Relaxed surfaces of CuPd2Ni5 (P4/mmm)

Miller indices refer to the conventional cell with roughly a = 2.5 Å, c = 14.1 Å. A slab's termination, or an adsorbate's site, needn't be the most stable one. Unless it was free, the lattice is the bulk crystal's, which may come from another functional.

A (001) slab (1 Cu, 5 Ni and 2 Pd atoms, net moment 3.5 μB), relaxed in PBEsol with the first 4 atoms held:
8
Lattice="2.588 0 0 0 2.588 0 0 0 26.2828" pbc="T T F"
Ni 0 0 10.889
Ni 1.294 1.294 12.478
Ni 0 0 14.091
Ni 1.294 1.294 15.705
Cu 0 0 7.184
Pd 1.294 1.294 9.031
Ni 0 0 17.298
Pd 1.294 1.294 19.109

A (104) slab (5 Cu, 25 Ni and 10 Pd atoms, net moment 18.5 μB), relaxed in PBEsol:
40
Lattice="2.588 0 0 0 17.333 0 0 0 22.9094" pbc="T T F"
Pd 1.294 10.325 7.068
Cu 0 12.626 7.129
Pd 1.294 15 7.166
Ni 0 8.014 7.302
Ni 1.294 5.976 7.496
Ni 0 17.184 7.489
Ni 1.294 1.878 7.567
Ni 0 3.926 7.578
Cu 0 11.118 9.215
Pd 1.294 8.861 9.321
Pd 1.294 13.399 9.264
Ni 0 6.589 9.405
Ni 0 15.63 9.386
Ni 1.294 0.361 9.47
Ni 0 2.447 9.53
Ni 1.294 4.525 9.524
Pd 1.294 11.863 11.397
Ni 0 14.119 11.417
Ni 1.294 16.177 11.39
Ni 0 0.938 11.455
Ni 1.294 3.032 11.52
Ni 0 5.09 11.493
Pd 1.294 7.346 11.512
Cu 0 9.605 11.455
Ni 1.294 1.515 13.44
Ni 1.294 14.684 13.386
Ni 0 16.762 13.379
Ni 0 3.579 13.524
Ni 0 12.62 13.505
Pd 1.294 5.81 13.645
Pd 1.294 10.348 13.588
Cu 0 8.091 13.695
Ni 0 15.284 15.331
Ni 1.294 17.331 15.342
Ni 0 2.025 15.42
Ni 1.294 13.233 15.413
Ni 0 11.195 15.607
Pd 1.294 4.209 15.744
Cu 0 6.583 15.78
Pd 1.294 8.884 15.841

A (102) slab (5 Cu, 25 Ni and 10 Pd atoms, net moment 18.5 μB), relaxed in PBEsol:
40
Lattice="2.588 0 0 0 14.8344 0 0 0 26.2162" pbc="T T F"
Ni 0 3.556 7.421
Pd 1.294 1.366 7.563
Ni 1.294 8.34 7.91
Cu 0 13.91 8.124
Ni 0 6.401 8.456
Pd 1.294 11.681 8.64
Ni 1.294 4.532 9.124
Ni 0 9.55 9.454
Ni 0 2.523 9.572
Pd 1.294 0.338 10.01
Ni 1.294 7.571 10.17
Cu 0 12.976 10.54
Ni 0 5.604 10.848
Pd 1.294 10.839 11.227
Ni 1.294 3.582 11.364
Ni 0 1.607 11.9
Ni 0 8.679 11.899
Pd 1.294 14.272 12.475
Ni 1.294 6.74 12.553
Ni 0 4.708 13.108
Cu 0 12.125 13.108
Ni 1.294 2.676 13.663
Pd 1.294 9.979 13.741
Ni 0 0.737 14.317
Ni 0 7.809 14.316
Ni 1.294 5.834 14.852
Pd 1.294 13.412 14.989
Ni 0 3.812 15.368
Cu 0 11.275 15.676
Ni 1.294 1.845 16.046
Pd 1.294 9.078 16.207
Ni 0 6.893 16.644
Ni 0 14.7 16.762
Ni 1.294 4.885 17.092
Pd 1.294 12.57 17.577
Ni 0 3.015 17.76
Cu 0 10.34 18.092
Ni 1.294 1.076 18.307
Pd 1.294 8.05 18.653
Ni 0 5.861 18.795
